Relaxed structures: In0.3125Ga0.6875As/In0.8125Al0.0625Ga0.125As on InP(001)

Each layer is strained to the substrate's lattice, and an alloy is one quasirandom cell.

A superlattice of the two layers (Al2As48Ga18In28), relaxed in r2SCAN:
96
Lattice="8.3226 0 0 0 8.3226 0 0 0 35.4721" pbc="T T T"
In 0.02 0.006 0.653
In 4.146 0.006 0.71
In 0.017 4.16 0.71
Ga 4.151 4.165 0.74
As 2.167 4.139 2.235
As 6.158 4.25 2.152
As 6.26 8.233 2.208
As 2.068 0.024 2.295
In 6.234 2.094 3.632
Ga 2.093 6.233 3.608
Ga 6.231 6.23 3.591
Ga 2.096 2.093 3.662
As 4.178 6.244 4.977
As 8.307 6.228 4.961
As 0.089 2.09 5.089
As 4.077 2.079 5.108
Ga 0 4.196 6.384
Ga 4.162 4.199 6.387
Ga 0 8.284 6.388
Ga 4.162 8.285 6.389
As 2.079 4.264 7.705
As 2.092 8.22 7.724
As 6.228 0 7.777
As 6.244 4.164 7.758
Ga 2.092 6.23 9.14
Ga 6.233 6.231 9.142
In 2.094 2.092 9.163
Ga 6.228 2.095 9.158
As 4.15 6.16 10.518
As 0.013 6.256 10.458
As 8.223 2.062 10.582
As 4.259 2.175 10.643
Ga 4.166 4.212 12.036
In 0.008 4.203 12.057
In 0.008 8.275 12.119
In 4.163 8.286 12.057
As 2.188 4.175 13.535
As 6.142 4.279 13.483
As 6.216 8.203 13.636
As 2.118 8.319 13.685
Ga 2.135 2.13 14.967
In 6.203 2.126 14.969
Ga 2.129 6.2 14.998
Ga 6.197 6.19 15.005
As 0.108 2.112 16.332
As 8.316 6.207 16.289
As 4.172 6.14 16.438
As 4.067 2.18 16.479
In 0.003 8.315 17.849
In 0.004 4.167 17.916
Ga 4.151 4.162 17.926
In 4.156 8.316 17.918
As 6.147 4.065 19.394
As 2.173 4.195 19.374
As 2.059 8.287 19.439
As 6.26 0.101 19.461
In 2.087 2.095 20.919
Al 6.225 2.095 20.892
In 6.229 6.228 20.9
In 2.094 6.224 21.012
As 4.267 2.079 22.37
As 8.209 2.096 22.352
As 4.203 6.245 22.53
As 8.282 6.237 22.508
In 4.202 0.052 24.02
In 8.272 0.053 24.014
In 4.206 4.111 24.015
In 8.274 4.115 24.011
As 2.084 0.007 25.534
As 2.077 4.149 25.514
As 6.243 4.057 25.644
As 6.228 0.105 25.662
In 2.094 2.089 27.096
Ga 6.229 2.093 27.105
In 2.1 6.227 27.101
In 6.229 6.231 27.1
As 8.22 2.065 28.522
As 4.262 2.164 28.583
As 8.314 6.261 28.646
As 4.179 6.145 28.708
In 4.204 0.035 30.119
Ga 4.211 4.111 30.095
In 8.277 4.12 30.118
In 8.264 0.046 30.18
As 2.189 4.111 31.483
As 2.101 0.03 31.637
As 6.136 4.055 31.645
As 6.201 0.104 31.799
In 2.133 6.183 33.067
In 2.127 2.126 33.175
Al 6.19 2.128 33.188
In 6.19 6.194 33.176
As 8.226 2.112 34.566
As 0.041 6.217 34.604
As 4.252 2.195 34.724
As 4.117 6.135 34.76
